Relaxed structures: Pmc21 ScAlN2(010) [wurtzite (10-10)] on Fm-3m HgF2(111)

4 cells of ScAlN2(010) on 5 of HgF2(111), with [100] along [1-21]; the film is strained by +2.1% and −0.8% in the plane and −0.6% along its normal. The learned potential PET-MAD placed the film on the substrate, for up to three pairs of terminations. DFT then relaxed up to 6 Å on each side of the interface, with the rest of the substrate held and the rest of the film rigid, and the same atoms of each slab alone.

The interface (32 Al, 70 F, 35 Hg, 64 N and 32 Sc atoms), relaxed in r2SCAN+rVV10:
233
Lattice="0 6.7851 0 -9.7934 -3.3925 0 0 0 57.6" pbc="T T F"
F -5.878 -1.123 6.691
F -7.837 2.269 6.691
F -3.92 2.269 6.691
F -0.002 2.269 6.691
F -1.961 5.662 6.691
Hg -7.837 0.006 7.449
Hg -3.92 0.006 7.449
Hg -0.002 0.006 7.449
Hg -5.878 3.399 7.449
Hg -1.961 3.399 7.449
F -7.838 -2.257 8.25
F -5.879 1.136 8.25
F -1.961 1.136 8.25
F -3.92 4.528 8.25
F -0.003 4.528 8.25
F -7.838 0 9.889
F -3.921 0 9.889
F -0.004 0 9.889
F -5.88 3.393 9.889
F -1.962 3.393 9.889
Hg -7.835 -2.263 10.659
Hg -5.876 1.13 10.659
Hg -1.959 1.13 10.659
Hg -3.918 4.522 10.659
Hg 0 4.522 10.659
F -5.876 -1.131 11.463
F -7.835 2.262 11.463
F -3.917 2.262 11.463
F 0 2.262 11.463
F -1.959 5.654 11.463
F -7.835 -2.262 13.062
F -5.876 1.131 13.062
F -1.959 1.131 13.062
F -3.917 4.523 13.062
F 0 4.523 13.062
Hg -5.876 -1.131 13.862
Hg -7.835 2.262 13.862
Hg -3.917 2.262 13.862
Hg 0 2.262 13.862
Hg -1.959 5.654 13.862
F -7.835 0 14.661
F -3.917 0 14.661
F 0 0 14.661
F -5.876 3.393 14.661
F -1.959 3.393 14.661
F -5.876 -1.131 16.261
F -7.835 2.262 16.261
F -3.917 2.262 16.261
F 0 2.262 16.261
F -1.959 5.654 16.261
Hg -7.835 0 17.06
Hg -3.917 0 17.06
Hg 0 0 17.06
Hg -5.876 3.393 17.06
Hg -1.959 3.393 17.06
F -7.835 -2.262 17.86
F -5.876 1.131 17.86
F -1.959 1.131 17.86
F -3.917 4.523 17.86
F 0 4.523 17.86
F -7.835 0 19.459
F -3.917 0 19.459
F 0 0 19.459
F -5.876 3.393 19.459
F -1.959 3.393 19.459
Hg -7.835 -2.262 20.259
Hg -5.876 1.131 20.259
Hg -1.959 1.131 20.259
Hg -3.917 4.523 20.259
Hg 0 4.523 20.259
F -5.876 -1.131 21.058
F -7.835 2.262 21.058
F -3.917 2.262 21.058
F 0 2.262 21.058
F -1.959 5.654 21.058
F -9.659 0.992 22.685
F -2.01 1.321 22.686
F -3.808 4.42 22.651
F -6.16 1.012 22.8
F -7.782 -2.011 22.862
Hg -4.011 2.111 23.36
Hg -1.917 5.63 23.389
Hg -5.707 -1.164 23.466
Hg -7.915 2.306 23.527
Hg -9.76 -1.124 23.614
F -0.072 6.744 23.896
F -5.8 3.306 24.039
F -3.755 -0.07 24.141
F -1.838 3.525 24.365
F -8.811 0.382 25.384
F -5.982 -0.897 25.74
F -8.057 3.129 25.804
F -4.707 1.559 25.938
F -0.521 1.56 25.986
Hg -2.643 2.377 26.069
Hg -6.007 3.454 26.425
F -4.04 4.238 26.697
Hg -9.116 0.15 27.435
F -2.104 -0.468 27.53
Hg -4.807 -0.297 27.494
Hg -9.506 -3.18 27.56
F -1.672 3.777 27.675
F -7.06 -1.809 28.089
F -6.896 1.792 28.067
F -3.05 1.722 28.194
Sc -2.396 0.054 29.435
Sc -2.571 3.367 29.431
N -9.216 0.014 29.556
Sc -7.053 -0.005 29.554
N -4.585 -0.05 29.641
N -9.291 3.398 29.646
Sc -6.99 3.38 29.573
N -4.658 3.403 29.789
Al -0.02 5.071 30.431
Al -9.762 -1.661 30.463
N -1.914 5.093 30.522
Al -4.905 1.704 30.569
N -1.852 1.736 30.574
Al -4.909 5.067 30.606
N -6.779 -1.671 30.727
N -6.765 1.653 30.722
N -9.277 1.691 32.246
N -9.259 -1.683 32.276
N -4.278 1.67 32.321
Al -2.403 5.097 32.347
Al -7.377 -1.689 32.447
Al -7.387 1.686 32.433
Al -2.393 1.699 32.368
N -4.29 5.107 32.352
N -2.039 0.001 33.304
Sc -9.693 3.393 33.343
N -6.985 3.386 33.333
N -2.062 3.399 33.306
Sc -9.706 0.007 33.354
N -6.993 0.004 33.35
Sc -4.801 0.004 33.376
Sc -4.777 3.384 33.351
Sc -7.247 0 35.434
Sc -2.35 0 35.434
Sc -7.247 3.393 35.434
Sc -2.35 3.393 35.434
N -9.417 0.003 35.48
N -4.521 0.003 35.48
N -9.417 3.396 35.48
N -4.521 3.396 35.48
Al -9.792 -1.698 36.387
Al -9.792 1.695 36.387
Al -4.895 1.695 36.387
Al -4.895 5.087 36.387
N -6.775 -1.697 36.498
N -6.775 1.696 36.498
N -1.879 1.696 36.498
N -1.879 5.088 36.498
N -9.224 -1.696 38.166
N -9.224 1.697 38.166
N -4.327 1.697 38.166
N -4.327 5.09 38.166
Al -7.343 -1.698 38.277
Al -7.343 1.695 38.277
Al -2.446 1.695 38.277
Al -2.446 5.087 38.277
Sc -9.694 0.001 39.23
N -6.97 0.005 39.185
Sc -4.797 0.001 39.23
N -2.074 0.005 39.185
Sc -9.694 3.393 39.23
N -6.97 3.398 39.185
Sc -4.797 3.393 39.23
N -2.074 3.398 39.185
Sc -7.247 0 41.313
Sc -2.35 0 41.313
Sc -7.247 3.393 41.313
Sc -2.35 3.393 41.313
N -9.417 0.003 41.36
N -4.521 0.003 41.36
N -9.417 3.396 41.36
N -4.521 3.396 41.36
Al -9.792 -1.698 42.267
Al -9.792 1.695 42.267
Al -4.895 1.695 42.267
Al -4.895 5.087 42.267
N -6.775 -1.697 42.377
N -6.775 1.696 42.377
N -1.879 1.696 42.377
N -1.879 5.088 42.377
N -9.224 -1.696 44.045
N -9.224 1.697 44.045
N -4.327 1.697 44.045
N -4.327 5.09 44.045
Al -7.343 -1.698 44.157
Al -7.343 1.695 44.157
Al -2.446 1.695 44.157
Al -2.446 5.087 44.157
Sc -9.694 0.001 45.11
N -6.97 0.005 45.064
Sc -4.797 0.001 45.11
N -2.074 0.005 45.064
Sc -9.694 3.393 45.11
N -6.97 3.398 45.064
Sc -4.797 3.393 45.11
N -2.074 3.398 45.064
N -9.418 0.004 47.232
Sc -7.242 0.005 47.187
N -4.522 0.004 47.232
Sc -2.346 0.005 47.187
N -9.418 3.397 47.232
Sc -7.242 3.397 47.187
N -4.522 3.397 47.232
Sc -2.346 3.397 47.187
Al -4.899 -1.692 48.114
Al -4.899 1.701 48.114
Al -0.002 1.701 48.114
Al -0.002 5.093 48.114
N -6.775 -1.692 48.224
N -6.775 1.7 48.224
N -1.878 1.7 48.224
N -1.878 5.093 48.224
N -9.216 -1.694 49.908
N -9.216 1.699 49.908
N -4.319 1.699 49.908
N -4.319 5.091 49.908
Al -7.297 -1.694 50.045
Al -7.297 1.698 50.045
Al -2.4 1.698 50.045
Al -2.4 5.091 50.045
Sc -9.736 0.003 50.878
N -6.889 0.001 50.858
Sc -4.839 0.003 50.878
N -1.993 0.001 50.858
Sc -9.736 3.395 50.878
N -6.889 3.393 50.858
Sc -4.839 3.396 50.878
N -1.993 3.393 50.858

The strained slab of Pmc21 ScAlN2(010) [wurtzite (10-10)] alone (32 Al, 64 N and 32 Sc atoms), relaxed in r2SCAN+rVV10:
128
Lattice="0 6.7851 0 -9.7934 -3.3925 0 0 0 34.56" pbc="T T F"
N -9.332 0.002 6.693
Sc -7.283 0.002 6.65
N -4.435 0.002 6.693
Sc -2.386 0.002 6.651
N -9.332 3.394 6.693
Sc -7.283 3.394 6.651
N -4.436 3.394 6.693
Sc -2.387 3.394 6.65
Al -9.752 -1.695 7.503
Al -9.752 1.698 7.503
Al -4.856 1.698 7.503
Al -4.856 5.091 7.503
N -6.778 -1.695 7.635
N -6.778 1.698 7.635
N -1.881 1.698 7.635
N -1.881 5.09 7.635
N -9.232 -1.695 9.322
N -9.232 1.698 9.322
N -4.336 1.698 9.322
N -4.336 5.09 9.322
Al -7.356 -1.695 9.434
Al -7.355 1.698 9.434
Al -2.459 1.698 9.434
Al -2.459 5.09 9.434
N -6.968 0.002 10.318
N -2.072 0.001 10.318
N -6.968 3.394 10.318
N -2.072 3.394 10.318
Sc -9.695 0.002 10.365
Sc -4.798 0.002 10.365
Sc -9.694 3.394 10.365
Sc -4.798 3.394 10.365
Sc -7.248 -0.001 12.441
Sc -2.351 -0.001 12.441
Sc -7.248 3.392 12.441
Sc -2.351 3.392 12.441
N -9.418 0.002 12.488
N -4.522 0.002 12.488
N -9.418 3.394 12.488
N -4.522 3.394 12.488
Al -4.897 1.693 13.395
Al 0 1.693 13.395
Al -4.897 5.086 13.395
Al 0 5.086 13.395
N -6.777 -1.698 13.505
N -6.777 1.694 13.505
N -1.88 1.694 13.505
N -1.88 5.087 13.505
N -9.225 -1.697 15.173
N -9.225 1.695 15.173
N -4.328 1.695 15.173
N -4.328 5.088 15.173
Al -7.344 -1.699 15.285
Al -7.344 1.693 15.285
Al -2.447 1.693 15.285
Al -2.447 5.086 15.285
Sc -9.695 -0.001 16.238
N -6.971 0.004 16.192
Sc -4.798 -0.001 16.238
N -2.075 0.004 16.192
Sc -9.695 3.392 16.238
N -6.971 3.396 16.192
Sc -4.798 3.392 16.238
N -2.075 3.396 16.192
Sc -7.248 -0.001 18.321
Sc -2.351 -0.001 18.321
Sc -7.248 3.392 18.321
Sc -2.351 3.392 18.321
N -9.418 0.002 18.368
N -4.522 0.002 18.368
N -9.418 3.394 18.368
N -4.522 3.394 18.368
Al -4.897 1.693 19.275
Al 0 1.693 19.275
Al -4.897 5.086 19.275
Al 0 5.086 19.275
N -6.777 -1.698 19.385
N -6.777 1.694 19.385
N -1.88 1.694 19.385
N -1.88 5.087 19.385
N -9.225 -1.697 21.053
N -9.225 1.695 21.053
N -4.328 1.695 21.053
N -4.328 5.088 21.053
Al -7.344 -1.699 21.164
Al -7.344 1.693 21.164
Al -2.447 1.693 21.164
Al -2.447 5.086 21.164
Sc -9.695 -0.001 22.118
N -6.971 0.004 22.072
Sc -4.798 -0.001 22.118
N -2.075 0.004 22.072
Sc -9.695 3.392 22.118
N -6.971 3.396 22.072
Sc -4.798 3.392 22.118
N -2.075 3.396 22.072
N -9.419 0.003 24.239
Sc -7.244 0.003 24.194
N -4.523 0.003 24.239
Sc -2.347 0.003 24.194
N -9.419 3.395 24.239
Sc -7.244 3.396 24.194
N -4.523 3.395 24.239
Sc -2.347 3.396 24.194
Al -4.9 -1.693 25.121
Al -4.9 1.699 25.121
Al -0.003 1.699 25.121
Al -0.003 5.092 25.121
N -6.776 -1.694 25.232
N -6.776 1.699 25.232
N -1.88 1.699 25.232
N -1.88 5.091 25.232
N -9.217 -1.695 26.916
N -9.217 1.697 26.916
N -4.321 1.697 26.916
N -4.321 5.09 26.916
Al -7.298 -1.696 27.053
Al -7.298 1.697 27.053
Al -2.401 1.697 27.053
Al -2.401 5.089 27.053
Sc -9.737 0.002 27.886
N -6.891 0 27.865
Sc -4.84 0.001 27.886
N -1.994 0 27.865
Sc -9.737 3.394 27.886
N -6.891 3.392 27.865
Sc -4.84 3.394 27.886
N -1.994 3.392 27.865
